Relaxed structures from a DFT study of the aqueous cleavage of the Si-Ge bond of Si(OSiH3)2(GeH3)-GeH3 (a cluster model of SiGe under its native oxide) by HF2⁻; 3 further explicit waters

They can include metastable forms and fragments. Learned potentials proposed many of the starting structures.

The reactants' complex (2 F, 2 Ge, 19 H, 5 O and 3 Si atoms, charge -1, singlet), relaxed in B3LYP-D4 in a continuum of water:
31
pbc="F F F"
Si 1.117 0.029 2.091
O 0.084 -0.232 0.815
Si -1.405 0.325 0.334
Ge -2.332 -1.267 -1.197
O -2.348 0.434 1.678
Si -3.273 -0.351 2.795
Ge -1.22 2.541 -0.549
F 3.884 -2.033 -0.711
F 4.573 0.13 -0.455
O 2.467 1.777 -1.019
O 1.265 -2.002 -1.167
O 1.069 0.15 -2.858
H 1.293 1.484 2.308
H 2.406 -0.607 1.748
H 0.552 -0.589 3.313
H -2.099 -2.714 -0.715
H -1.71 -1.108 -2.597
H -3.853 -1.033 -1.317
H -2.438 -0.696 3.97
H -4.37 0.554 3.207
H -3.833 -1.589 2.199
H -0.613 2.536 -1.965
H -0.349 3.433 0.359
H -2.628 3.17 -0.636
H 4.242 -0.937 -0.577
H 1.945 1.257 -1.668
H 3.229 1.198 -0.802
H 2.234 -2.042 -0.977
H 0.879 -1.53 -0.407
H 0.13 0.387 -2.891
H 1.101 -0.673 -2.308

The products' complex (2 F, 2 Ge, 19 H, 5 O and 3 Si atoms, charge -1, singlet), relaxed in B3LYP-D4 in a continuum of water:
31
pbc="F F F"
Si 1.756 1.721 -1.419
O 1.514 0.502 -0.325
Si 0.845 0.518 1.218
Ge 2.17 0.835 3.184
O -0.833 0.411 1.278
Si -1.997 1.588 1.331
Ge -2.046 -0.292 -2.476
F 0.98 -1.183 1.319
F 0.721 2.284 1.135
O -1.911 -2.131 0.808
O 2.002 -2.03 -1.412
O -0.292 -3.593 -0.965
H 0.5 2.434 -1.748
H 2.268 1.067 -2.648
H 2.77 2.687 -0.936
H 1.379 1.597 4.277
H 3.417 1.708 2.891
H 2.692 -0.463 3.849
H -3.293 0.876 1.435
H -2.007 2.416 0.104
H -1.833 2.455 2.522
H -2.977 -0.11 -1.265
H -2.239 0.889 -3.444
H -0.587 -0.343 -2.009
H 1.823 -1.164 -0.98
H -2.706 -1.885 0.311
H -1.467 -1.272 0.992
H -0.847 -3.065 -0.349
H 2.103 -1.818 -2.352
H -2.404 -1.604 -3.196
H 0.499 -3.035 -1.13

An intermediate (2 F, 2 Ge, 19 H, 5 O and 3 Si atoms, charge -1, singlet), relaxed in B3LYP-D4 in a continuum of water:
31
pbc="F F F"
Si -0.799 1.569 -2.486
O -0.032 1.613 -1.012
Si -0.173 1.999 0.569
Ge -2.351 2.681 1.251
O 0.496 0.825 1.461
Si 0.344 -0.495 2.443
Ge -2.15 -1.477 -0.461
F 0.829 3.265 0.761
F 2.012 -3.544 -0.048
O 2.367 -0.036 -1.479
O 0.868 -2.279 -1.716
O 3.594 -1.377 0.6
H -0.185 0.485 -3.279
H -0.588 2.871 -3.161
H -2.246 1.332 -2.295
H -2.32 4.176 1.63
H -3.353 2.478 0.104
H -2.792 1.864 2.476
H 0.228 -1.722 1.629
H -0.845 -0.339 3.311
H 1.568 -0.56 3.275
H -3.594 -1.119 -1.055
H -2.715 -2.456 0.676
H -2.096 -0.201 0.506
H 2.806 -0.354 -0.655
H 1.706 0.619 -1.194
H -0.058 -2.044 -1.409
H 1.372 -1.419 -1.718
H 1.475 -3.009 -0.783
H 3.067 -2.201 0.522
H 3.566 -1.142 1.54

An intermediate (2 F, 2 Ge, 19 H, 5 O and 3 Si atoms, charge -1, singlet), relaxed in B3LYP-D4 in a continuum of water:
31
pbc="F F F"
Si 0.768 0.212 3.796
O 0.47 -0.556 2.376
Si 0.089 -0.064 0.814
Ge 2.022 0.538 -0.488
O 0.124 -1.73 0.174
Si 0.347 -3.172 0.917
Ge -2.279 0.058 0.405
F 0.048 1.691 1.371
F 1.449 1.842 -4.261
O -0.781 2.988 -0.887
O -0.406 -1.469 -2.495
O -0.522 1.229 -2.994
H 1.915 1.148 3.687
H -0.421 0.954 4.283
H 1.107 -0.837 4.789
H 2.269 -0.328 -1.746
H 2.109 2.016 -0.939
H 3.269 0.312 0.415
H 0.209 -4.233 -0.115
H -0.663 -3.426 1.978
H 1.699 -3.292 1.523
H -2.963 -1.17 1.068
H -2.683 -0.008 -1.086
H -2.989 1.31 0.984
H -0.219 -1.641 -1.539
H -1.722 3.182 -0.756
H -0.478 2.634 -0.022
H -0.494 0.275 -2.725
H -1.296 -1.823 -2.64
H -0.615 1.778 -2.175
H 0.635 1.582 -3.713
